Relaxed structures: P63/mmc Ti(10-10) on I4/mcm BaTe2(100)

9 cells of Ti(10-10) on 2 of BaTe2(100), with [1-210] along [001]; the film is strained by +3.6% and +1.7% in the plane and −2.1% along its normal. The learned potential PET-MAD placed the film on the substrate, for up to three pairs of terminations. DFT then relaxed up to 6 Å on each side of the interface, with the rest of the substrate held and the rest of the film rigid, and the same atoms of each slab alone.

The strained slab of P63/mmc Ti(10-10) alone (Ti90), relaxed in r2SCAN+rVV10:
90
Lattice="0 8.9406 0 -14.4125 0 0 0 0 24" pbc="T T F"
Ti -11.574 2.34 6.737
Ti -6.775 2.342 6.738
Ti -1.961 2.341 6.737
Ti -11.576 5.322 6.737
Ti -6.768 5.32 6.737
Ti -1.971 5.324 6.738
Ti -11.574 8.303 6.738
Ti -6.769 8.303 6.737
Ti -1.967 8.3 6.737
Ti -13.967 0.851 7.498
Ti -9.164 0.852 7.498
Ti -4.359 0.853 7.497
Ti -13.967 3.833 7.498
Ti -9.163 3.833 7.498
Ti -4.359 3.831 7.498
Ti -13.966 6.812 7.497
Ti -9.162 6.812 7.498
Ti -4.359 6.813 7.498
Ti -11.564 0.851 9.116
Ti -6.76 0.851 9.116
Ti -1.956 0.851 9.116
Ti -11.564 3.831 9.116
Ti -6.76 3.832 9.117
Ti -1.955 3.831 9.115
Ti -11.563 6.811 9.116
Ti -6.759 6.811 9.116
Ti -1.955 6.812 9.116
Ti -13.965 2.342 9.889
Ti -9.16 2.342 9.889
Ti -4.356 2.343 9.89
Ti -13.963 5.323 9.889
Ti -9.16 5.323 9.889
Ti -4.355 5.323 9.889
Ti -13.964 8.303 9.889
Ti -9.16 8.303 9.889
Ti -4.356 8.303 9.889
Ti -11.561 2.34 11.605
Ti -6.757 2.34 11.605
Ti -1.953 2.34 11.605
Ti -11.561 5.32 11.605
Ti -6.757 5.32 11.605
Ti -1.953 5.32 11.605
Ti -11.561 8.3 11.605
Ti -6.757 8.3 11.605
Ti -1.953 8.3 11.605
Ti -13.961 0.855 12.389
Ti -9.157 0.855 12.389
Ti -4.353 0.855 12.389
Ti -13.961 3.835 12.389
Ti -9.157 3.835 12.389
Ti -4.353 3.835 12.389
Ti -13.961 6.816 12.389
Ti -9.157 6.816 12.389
Ti -4.353 6.816 12.389
Ti -11.571 0.848 14.104
Ti -6.767 0.848 14.104
Ti -1.963 0.848 14.104
Ti -11.571 3.828 14.104
Ti -6.767 3.828 14.104
Ti -1.963 3.828 14.104
Ti -11.571 6.808 14.104
Ti -6.767 6.808 14.104
Ti -1.963 6.808 14.104
Ti -13.968 2.342 14.852
Ti -9.164 2.342 14.852
Ti -4.36 2.342 14.852
Ti -13.968 5.322 14.852
Ti -9.164 5.322 14.852
Ti -4.36 5.322 14.852
Ti -13.968 8.302 14.852
Ti -9.164 8.302 14.852
Ti -4.36 8.302 14.852
Ti -11.568 2.326 16.444
Ti -6.764 2.326 16.444
Ti -1.96 2.326 16.444
Ti -11.568 5.307 16.444
Ti -6.764 5.307 16.444
Ti -1.96 5.307 16.444
Ti -11.568 8.287 16.444
Ti -6.764 8.287 16.444
Ti -1.96 8.287 16.444
Ti -13.975 0.844 17.171
Ti -9.17 0.844 17.171
Ti -4.366 0.844 17.171
Ti -13.975 3.824 17.171
Ti -9.17 3.824 17.171
Ti -4.366 3.824 17.171
Ti -13.975 6.804 17.171
Ti -9.17 6.804 17.171
Ti -4.366 6.804 17.171
